Relaxed point defects in ZnAl2S4 (P21)

Each is one defect in a periodic cell, named by the atoms that it adds and removes. Nearby atoms may have rearranged, and its site needn't be the most stable one. Unless it was free, the lattice is the bulk crystal's, which may come from another functional.

P in place of one S atom (Al16PS31Zn8, charge +1), relaxed in r2SCAN:
56
Lattice="7.4822 -6.1082 6.4217 7.4822 6.1082 6.4217 -7.5957 -6.1082 6.4223" pbc="T T T"
S 0.986 -0.734 2.63
Al 2.894 -0.038 3.378
S 2.776 -0.61 5.695
Zn 2.694 -3.047 5.772
Al 6.525 -3.047 5.765
S -0.958 -0.768 5.868
S 6.574 -0.769 5.893
Al 6.613 3.074 5.945
S 6.56 5.325 5.907
Al -0.972 -2.986 6.057
Zn -2.785 -6.224 6.988
Al -6.704 -6.088 7
Al 0.833 -6.07 7.002
S 0.873 -3.801 7.027
S 4.637 -3.721 7.006
Zn 4.693 -0.089 7.028
Al 0.884 -0.026 6.966
Zn 4.753 -6.098 7.09
P -3.185 -3.925 7.189
S 4.701 2.357 7.156
S 1.024 -7.015 8.953
S 0.928 -0.853 8.971
S -4.415 -3.88 9.104
S 8.498 -0.873 9.074
S -2.75 -6.988 9.176
Al 4.664 -3.024 9.241
S 4.635 -0.754 9.222
S 4.693 -6.884 9.27
Al -2.445 -2.815 9.296
Al 4.605 3.069 9.408
Al 2.704 -6.083 10.014
S 2.701 -3.824 10.047
Al 2.651 0.007 10
Al 10.259 -0.001 9.986
S 10.246 2.272 10.032
S 6.46 -3.86 10.148
S -0.933 -3.894 10.36
S 6.125 2.072 10.626
Zn 2.566 -9.235 12.206
S 2.645 -6.815 12.229
Zn 2.571 -3.129 12.243
Al 6.486 -3.058 12.161
S 2.64 -0.742 12.213
S 6.569 -0.807 12.266
S 10.256 -0.632 12.258
Zn 10.133 -2.767 13.082
S 0.676 -9.941 13.341
S 8.236 -3.886 13.324
Zn 4.623 -6.14 13.392
S 4.599 -3.765 13.386
Al 0.773 -6.141 13.486
S 0.773 -3.857 13.511
S 4.713 -6.727 15.637
Al 4.645 -3.126 15.639
S 10.054 -3.818 16.409
S 6.421 -3.897 16.615
